Relaxed structures: Fm-3m LiBr(100) on P21/c HfO2(10-1)

7 cells of LiBr(100) on 3 of HfO2(10-1), with [013] along [111]; the film is strained by +3.5% and −3.1% in the plane and +0.3% along its normal. The learned potential PET-MAD placed the film on the substrate, for up to three pairs of terminations. DFT then relaxed up to 6 Å on each side of the interface, with the rest of the substrate held and the rest of the film rigid, and the same atoms of each slab alone.

The strained slab of Fm-3m LiBr(100) alone (49 Br and 49 Li atoms), relaxed in r2SCAN+rVV10:
98
Lattice="5.1704 6.7011 0 -10.3409 6.7011 0 0 0 30.24" pbc="T T F"
Br -2.824 2.01 6.92
Br 1.613 4.886 6.919
Br -2.082 5.842 6.915
Br -5.782 6.804 6.919
Br -9.477 7.764 6.919
Br -1.347 9.677 6.92
Br -5.038 10.628 6.915
Li -0.598 3.46 7.155
Li -4.309 4.448 7.155
Li -8.002 5.382 7.158
Li 3.791 6.362 7.154
Li 0.098 7.304 7.158
Li -3.589 8.291 7.157
Li -7.261 9.215 7.159
Li -2.828 2.028 9.593
Li 1.599 4.909 9.615
Li -2.094 5.861 9.61
Li -5.78 6.817 9.617
Li -9.48 7.785 9.613
Li -1.35 9.691 9.619
Li -5.048 10.659 9.612
Br -0.607 3.451 9.715
Br -4.298 4.412 9.714
Br -7.991 5.368 9.714
Br 3.827 6.324 9.713
Br 0.132 7.281 9.716
Br -3.558 8.241 9.714
Br -7.251 9.195 9.715
Br -2.824 2.021 12.393
Li -0.608 3.457 12.393
Li -4.302 4.414 12.393
Br 1.608 4.893 12.393
Li -7.995 5.371 12.393
Br -2.086 5.85 12.393
Li 3.823 6.328 12.393
Br -5.779 6.807 12.393
Li 0.13 7.286 12.393
Br -9.472 7.764 12.393
Li -3.563 8.243 12.393
Li -7.256 9.2 12.393
Br -1.347 9.679 12.393
Br -5.04 10.636 12.393
Li -2.824 2.021 15.121
Br -0.608 3.457 15.121
Br -4.302 4.414 15.121
Li 1.608 4.893 15.121
Br -7.995 5.371 15.121
Li -2.086 5.85 15.121
Br 3.823 6.328 15.121
Li -5.779 6.807 15.121
Br 0.13 7.286 15.121
Li -9.472 7.764 15.121
Br -3.563 8.243 15.121
Br -7.256 9.2 15.121
Li -1.347 9.679 15.121
Li -5.04 10.636 15.121
Br -2.824 2.021 17.849
Li -0.608 3.457 17.849
Li -4.302 4.414 17.849
Br 1.608 4.893 17.849
Li -7.995 5.371 17.849
Br -2.086 5.85 17.849
Li 3.823 6.328 17.849
Br -5.779 6.807 17.849
Li 0.13 7.286 17.849
Br -9.472 7.764 17.849
Li -3.563 8.243 17.849
Li -7.256 9.2 17.849
Br -1.347 9.679 17.849
Br -5.04 10.636 17.849
Br -0.607 3.455 20.531
Br -4.3 4.412 20.531
Br -7.994 5.369 20.531
Br 3.825 6.327 20.531
Br 0.132 7.284 20.531
Br -3.562 8.241 20.531
Br -7.255 9.199 20.531
Li -2.818 2.026 20.62
Li 1.614 4.898 20.62
Li -2.079 5.856 20.62
Li -5.772 6.813 20.62
Li -9.465 7.77 20.62
Li -1.34 9.685 20.62
Li -5.034 10.642 20.62
Li -0.607 3.461 23.091
Li -4.3 4.418 23.091
Li -7.993 5.375 23.091
Li 3.825 6.332 23.091
Li 0.132 7.29 23.091
Li -3.561 8.247 23.091
Li -7.254 9.204 23.091
Br -2.821 2.018 23.325
Br 1.611 4.89 23.325
Br -2.082 5.847 23.325
Br -5.775 6.805 23.325
Br -9.469 7.762 23.325
Br -1.344 9.677 23.325
Br -5.037 10.634 23.325
